Relaxed structures: Pb(111) on NaTaO3(001) (orthorhombic perovskite structure)

The metal film is strained to fit the substrate, and the learned potential PET-MAD placed it. DFT then relaxed the substrate's upper half and the film's two nearest planes, with the rest of the film rigid.

The strained film alone (44 Pb atoms), relaxed in r2SCAN+rVV10:
44
Lattice="5.5038 7.7425 0 -11.0076 7.7425 0 0 0 32.2617" pbc="T T F"
Pb -2.242 3.456 18.311
Pb 1.355 3.91 18.28
Pb -4.611 6.161 18.337
Pb -1.206 6.852 18.335
Pb 2.19 7.801 18.303
Pb -10.623 8.23 18.306
Pb -7.211 8.96 18.311
Pb -3.691 9.715 18.318
Pb -0.17 10.334 18.34
Pb -6.141 12.3 18.319
Pb -2.788 13.338 18.313
Pb 2.823 5.578 20.842
Pb -1.656 1.307 20.921
Pb -0.617 4.764 20.928
Pb -2.146 11.182 20.938
Pb -4.71 13.957 20.947
Pb -4.179 4.139 20.974
Pb -6.672 6.923 20.953
Pb -3.157 7.65 20.954
Pb 0.318 8.32 20.974
Pb -9.17 9.758 20.952
Pb -5.644 10.395 20.982
Pb -0.188 2.826 23.731
Pb -6.193 4.938 23.731
Pb -2.69 5.642 23.731
Pb 0.812 6.345 23.731
Pb 4.315 7.049 23.731
Pb -8.694 7.753 23.731
Pb -5.192 8.457 23.731
Pb -1.689 9.161 23.731
Pb 1.813 9.865 23.731
Pb -7.694 11.273 23.731
Pb -4.191 11.976 23.731
Pb 0.312 0.715 26.592
Pb -2.19 3.53 26.592
Pb 1.313 4.234 26.592
Pb -4.692 6.346 26.592
Pb -1.189 7.049 26.592
Pb 2.313 7.753 26.592
Pb -7.193 9.161 26.592
Pb -3.691 9.865 26.592
Pb -0.188 10.569 26.592
Pb -6.193 12.68 26.592
Pb -2.69 13.384 26.592

The substrate's slab alone (24 Na, 72 O and 24 Ta atoms), relaxed in r2SCAN+rVV10:
120
Lattice="5.5038 7.7425 0 -11.0076 7.7425 0 0 0 32.2617" pbc="T T F"
O -3.833 3.806 5.5
O 1.671 3.806 5.5
O -9.337 7.81 5.5
O -3.833 7.81 5.5
O 1.671 7.81 5.5
O -3.833 11.549 5.5
Na -8.124 5.808 6.002
Na -2.62 5.808 6.002
Na 2.884 5.808 6.002
O -5.712 5.808 6.092
O -0.208 5.808 6.092
O -5.712 13.551 6.092
Na -2.622 1.936 6.284
Na -8.126 9.679 6.284
Na -2.622 9.679 6.284
O -0.23 1.937 6.453
Ta -5.284 3.908 6.546
Ta 0.219 3.908 6.546
Ta -10.788 7.707 6.546
Ta -5.285 7.707 6.546
Ta 0.219 7.708 6.546
O -5.733 9.679 6.453
O -0.23 9.679 6.453
Ta -5.284 11.651 6.546
O -1.692 4.049 7.518
O -7.195 7.566 7.518
O -1.692 7.566 7.518
O 3.812 7.567 7.518
O -7.195 11.791 7.518
O -1.692 11.791 7.518
O -4.457 4.083 8.182
O 1.047 4.083 8.182
O -9.961 7.533 8.182
O -4.457 7.533 8.182
O 1.047 7.533 8.182
O -4.457 11.825 8.182
O -8.395 9.679 8.829
O -2.891 9.679 8.829
O 2.613 9.679 8.829
Ta -2.607 3.856 9.145
Ta -8.111 7.759 9.145
Ta -2.607 7.759 9.145
Ta 2.897 7.759 9.145
Ta -8.111 11.598 9.145
Ta -2.607 11.598 9.145
Na 0.255 1.936 9.333
Na -5.513 5.808 9.321
Na -0.009 5.808 9.321
Na -5.249 9.679 9.333
Na 0.255 9.679 9.333
Na -5.513 13.55 9.321
O -8.199 5.807 9.508
O -2.695 5.807 9.508
O 2.808 5.807 9.508
O -1.162 3.581 10.346
O -6.665 8.032 10.346
O -1.162 8.032 10.346
O 4.342 8.032 10.346
O -6.665 11.324 10.346
O -1.162 11.324 10.346
O -3.894 3.636 10.83
O 1.609 3.636 10.83
O -9.398 7.978 10.83
O -3.895 7.978 10.83
O 1.609 7.978 10.83
O -3.894 11.378 10.83
O -5.5 5.806 11.639
O 0.004 5.806 11.639
O -5.5 13.549 11.639
Na -2.504 1.935 11.806
Na -8.25 5.806 11.805
Na -2.746 5.806 11.805
Na 2.757 5.806 11.805
Na -8.008 9.678 11.806
Na -2.504 9.678 11.806
Ta -5.369 3.861 12.004
Ta 0.134 3.861 12.004
Ta -10.873 7.751 12.004
Ta -5.369 7.751 12.004
Ta 0.135 7.751 12.004
Ta -5.369 11.604 12.004
O -0.132 1.935 12.289
O -5.636 9.677 12.289
O -0.132 9.677 12.289
O -1.725 4.06 12.96
O -7.229 7.552 12.96
O -1.725 7.552 12.96
O 3.779 7.552 12.96
O -7.229 11.802 12.96
O -1.725 11.802 12.96
O -4.473 4.051 13.641
O 1.031 4.051 13.641
O -9.977 7.561 13.641
O -4.473 7.562 13.641
O 1.031 7.562 13.641
O -4.473 11.793 13.641
Ta -2.555 3.904 14.597
Ta -8.059 7.708 14.597
Ta -2.555 7.708 14.597
Ta 2.949 7.708 14.597
Ta -8.059 11.646 14.597
Ta -2.555 11.646 14.597
O -8.513 9.677 14.695
O -3.009 9.677 14.695
O 2.495 9.677 14.695
Na 0.106 1.935 14.867
Na -5.398 9.677 14.867
Na 0.106 9.677 14.867
O -2.974 5.806 15.042
O 2.53 5.806 15.042
O -2.974 13.548 15.042
Na -5.396 5.806 15.151
Na 0.108 5.806 15.151
Na -5.396 13.548 15.151
O -1.109 3.802 15.649
O -6.613 7.81 15.649
O -1.109 7.81 15.649
O 4.395 7.81 15.649
O -6.613 11.545 15.649
O -1.109 11.545 15.649

The strained film alone (44 Pb atoms), relaxed in r2SCAN+rVV10:
44
Lattice="5.5038 7.7425 0 -11.0076 7.7425 0 0 0 32.2617" pbc="T T F"
Pb -2.192 3.229 18.038
Pb 1.31 3.933 18.038
Pb -4.694 6.044 18.038
Pb -1.192 6.748 18.038
Pb 2.311 7.452 18.038
Pb -10.698 8.156 18.038
Pb -7.196 8.86 18.038
Pb -3.693 9.563 18.038
Pb -0.191 10.267 18.038
Pb -6.195 12.379 18.038
Pb -2.693 13.083 18.038
Pb -1.642 1.167 20.647
Pb -4.144 3.983 20.647
Pb -0.641 4.687 20.647
Pb 2.861 5.39 20.647
Pb -6.645 6.798 20.647
Pb -3.143 7.502 20.647
Pb 0.359 8.206 20.647
Pb -9.147 9.614 20.647
Pb -5.645 10.317 20.647
Pb -2.142 11.021 20.647
Pb -4.644 13.837 20.647
Pb -0.154 2.675 23.459
Pb -6.158 4.787 23.459
Pb -2.656 5.491 23.459
Pb 0.847 6.195 23.459
Pb 4.349 6.899 23.459
Pb -8.66 7.602 23.459
Pb -5.157 8.306 23.459
Pb -1.655 9.01 23.459
Pb 1.848 9.714 23.459
Pb -7.659 11.122 23.459
Pb -4.157 11.826 23.459
Pb 0.346 0.564 26.319
Pb -2.155 3.379 26.319
Pb 1.347 4.083 26.319
Pb -4.657 6.195 26.319
Pb -1.155 6.899 26.319
Pb 2.348 7.602 26.319
Pb -7.159 9.01 26.319
Pb -3.656 9.714 26.319
Pb -0.154 10.418 26.319
Pb -6.158 12.529 26.319
Pb -2.656 13.233 26.319
